Relaxed crystal structures

CsLiCd3O4 (Cm), relaxed in r2SCAN:
{"group": "Cm", "cell": {"a": 12.155, "b": 3.787, "c": 8.543, "beta": 132.98}, "sites": [["Cs", "2a", 0, 0, 0], ["Li", "2a", 0.2, 0, 0.5976], ["Cd", "2a", 0.3795, 0, 0.2203], ["Cd", "2a", 0.6294, 0, 0.7787], ["Cd", "2a", 0.7968, 0, 0.459], ["O", "2a", 0.2502, 0, 0.8679], ["O", "2a", 0.3951, 0, 0.6357], ["O", "2a", 0.6214, 0, 0.4775], ["O", "2a", 0.7636, 0, 0.1758]]}

Cs2O (R-3m), relaxed in r2SCAN:
{"group": "R-3m", "cell": {"a": 4.189, "c": 20.249}, "sites": [["Cs", "6c", 0, 0, 0.2587], ["O", "3a", 0, 0, 0]]}

Cs2Cd6O7 (P42/mnm), relaxed in r2SCAN:
{"group": "P4_2/mnm", "cell": {"a": 10.487, "c": 4.592}, "sites": [["Cs", "4f", 0.3775, 0.3775, 0], ["Cd", "4f", 0.146, 0.146, 0], ["Cd", "8i", 0.1278, 0.5931, 0], ["O", "2a", 0, 0, 0], ["O", "4g", 0.3193, 0.6807, 0], ["O", "8i", 0.0801, 0.3619, 0]]}

CsLiCd5O6 (Cm), relaxed in r2SCAN:
{"group": "Cm", "cell": {"a": 12.327, "b": 11.346, "c": 8.763, "beta": 133.59}, "sites": [["Cs", "4b", 0, 0.3274, 0], ["Cd", "2a", 0.1762, 0, 0.5553], ["Li", "4b", 0.206, 0.3298, 0.5979], ["Cd", "2a", 0.383, 0, 0.2217], ["Cd", "4b", 0.376, 0.3408, 0.1953], ["Cd", "2a", 0.634, 0, 0.7557], ["Cd", "4b", 0.6261, 0.3358, 0.8118], ["Cd", "2a", 0.806, 0, 0.4778], ["Cd", "4b", 0.8054, 0.3306, 0.4434], ["O", "2a", 0.2442, 0, 0.8634], ["O", "4b", 0.2363, 0.3271, 0.849], ["O", "2a", 0.3976, 0, 0.6183], ["O", "4b", 0.3909, 0.3286, 0.6334], ["O", "2a", 0.622, 0, 0.4735], ["O", "4b", 0.6176, 0.3225, 0.4351], ["O", "2a", 0.7795, 0, 0.2035], ["O", "4b", 0.7736, 0.3303, 0.1704]]}

CsLiCd3O4 (P21/m), relaxed in r2SCAN:
{"group": "P2_1/m", "cell": {"a": 12.53, "b": 3.788, "c": 8.607, "beta": 134.65}, "sites": [["Cs", "2e", 0.7704, 0.25, 0.0324], ["Li", "2e", 0.9518, 0.25, 0.5556], ["Cd", "2e", 0.1123, 0.25, 0.217], ["Cd", "2e", 0.3581, 0.25, 0.7835], ["Cd", "2e", 0.5696, 0.25, 0.4466], ["O", "2e", 0.9914, 0.25, 0.8388], ["O", "2e", 0.1244, 0.25, 0.5647], ["O", "2e", 0.3531, 0.25, 0.3771], ["O", "2e", 0.5181, 0.25, 0.1532]]}

CsLiCd3O4 (Pm), no spin, relaxed in r2SCAN:
{"group": "Pm", "cell": {"a": 12.322, "b": 3.723, "c": 8.99, "beta": 133.87}, "sites": [["Cs", "1a", 0, 0, 0], ["Cs", "1b", 0.5038, 0.5, 0.0003], ["Cd", "1a", 0.1692, 0, 0.5429], ["Li", "1b", 0.699, 0.5, 0.5718], ["Li", "1a", 0.4061, 0, 0.2359], ["Cd", "1b", 0.8522, 0.5, 0.1696], ["Cd", "1a", 0.6122, 0, 0.7036], ["Cd", "1b", 0.155, 0.5, 0.8546], ["Cd", "1a", 0.8172, 0, 0.4812], ["Cd", "1b", 0.3185, 0.5, 0.4298], ["O", "1a", 0.2424, 0, 0.8376], ["O", "1b", 0.7392, 0.5, 0.8422], ["O", "1a", 0.3933, 0, 0.6153], ["O", "1b", 0.9124, 0.5, 0.663], ["O", "1a", 0.6252, 0, 0.4621], ["O", "1b", 0.1009, 0.5, 0.3653], ["O", "1a", 0.7869, 0, 0.2141], ["O", "1b", 0.3131, 0.5, 0.1913]]}

CsLiCd3O4 (Pm), relaxed in r2SCAN:
{"group": "Pm", "cell": {"a": 17.176, "b": 3.774, "c": 8.94, "beta": 90.54}, "sites": [["Cs", "1b", 0.994, 0.5, 0.02], ["Cs", "1a", 0.2587, 0, 0.5032], ["Cs", "1b", 0.5213, 0.5, 0.999], ["Cs", "1a", 0.7628, 0, 0.4807], ["Li", "1a", 0.9317, 0, 0.3028], ["Li", "1b", 0.3092, 0.5, 0.1987], ["Li", "1a", 0.5629, 0, 0.6783], ["Li", "1b", 0.8291, 0.5, 0.2055], ["Cd", "1a", 0.1744, 0, 0.1477], ["Cd", "1a", 0.8329, 0, 0.8793], ["Cd", "1a", 0.0664, 0, 0.6907], ["Cd", "1b", 0.0741, 0.5, 0.3709], ["Cd", "1b", 0.4365, 0.5, 0.6297], ["Cd", "1b", 0.1947, 0.5, 0.8323], ["Cd", "1a", 0.3519, 0, 0.8902], ["Cd", "1a", 0.7017, 0, 0.1226], ["Cd", "1a", 0.4299, 0, 0.297], ["Cd", "1b", 0.5931, 0.5, 0.3678], ["Cd", "1b", 0.916, 0.5, 0.611], ["Cd", "1b", 0.6801, 0.5, 0.7808], ["O", "1a", 0.0476, 0, 0.2634], ["O", "1a", 0.8424, 0, 0.1173], ["O", "1a", 0.1412, 0, 0.9041], ["O", "1a", 0.9445, 0, 0.7367], ["O", "1b", 0.199, 0.5, 0.2528], ["O", "1b", 0.3917, 0.5, 0.4001], ["O", "1b", 0.1145, 0.5, 0.613], ["O", "1b", 0.3143, 0.5, 0.7743], ["O", "1a", 0.4586, 0, 0.7501], ["O", "1a", 0.6539, 0, 0.8931], ["O", "1a", 0.3344, 0, 0.1262], ["O", "1a", 0.5549, 0, 0.2604], ["O", "1b", 0.7088, 0.5, 0.248], ["O", "1b", 0.9071, 0.5, 0.3761], ["O", "1b", 0.5865, 0.5, 0.611], ["O", "1b", 0.8058, 0.5, 0.7528]]}

CsLiCd3O4 (Cm), relaxed in r2SCAN:
{"group": "Cm", "cell": {"a": 12.523, "b": 3.805, "c": 18.971, "beta": 106.96}, "sites": [["Cs", "2a", 0.489, 0, 0.006], ["Cs", "2a", 0.1663, 0, 0.3203], ["Cs", "2a", 0.8357, 0, 0.6537], ["Li", "2a", 0.7587, 0, 0.9347], ["Li", "2a", 0.4186, 0, 0.2773], ["Li", "2a", 0.9124, 0, 0.3691], ["Cd", "2a", 0.2412, 0, 0.0439], ["Cd", "2a", 0.0251, 0, 0.8506], ["Cd", "2a", 0.9432, 0, 0.1661], ["Cd", "2a", 0.6858, 0, 0.1774], ["Cd", "2a", 0.6477, 0, 0.4654], ["Cd", "2a", 0.0815, 0, 0.5879], ["Cd", "2a", 0.5885, 0, 0.7244], ["Cd", "2a", 0.3806, 0, 0.4802], ["Cd", "2a", 0.3008, 0, 0.8267], ["O", "2a", 0.8312, 0, 0.0501], ["O", "2a", 0.1941, 0, 0.9189], ["O", "2a", 0.8642, 0, 0.8773], ["O", "2a", 0.1367, 0, 0.1154], ["O", "2a", 0.4809, 0, 0.392], ["O", "2a", 0.85, 0, 0.2576], ["O", "2a", 0.5239, 0, 0.2099], ["O", "2a", 0.8076, 0, 0.435], ["O", "2a", 0.1715, 0, 0.7159], ["O", "2a", 0.4993, 0, 0.5978], ["O", "2a", 0.202, 0, 0.5291], ["O", "2a", 0.4711, 0, 0.7863]]}

CsLiCd3O4 (C2/m), relaxed in r2SCAN:
{"group": "C2/m", "cell": {"a": 12.375, "b": 3.829, "c": 12.141, "beta": 92.76}, "sites": [["Cs", "2a", 0, 0, 0], ["Cs", "2d", 0, 0.5, 0.5], ["Li", "4i", 0.2767, 0, 0.0695], ["Cd", "4i", 0.5919, 0, 0.2152], ["Cd", "4i", 0.2191, 0, 0.3985], ["Cd", "4i", 0.8665, 0, 0.2367], ["O", "4i", 0.7196, 0, 0.1012], ["O", "4i", 0.4145, 0, 0.1676], ["O", "4i", 0.8051, 0, 0.4109], ["O", "4i", 0.0677, 0, 0.3074]]}
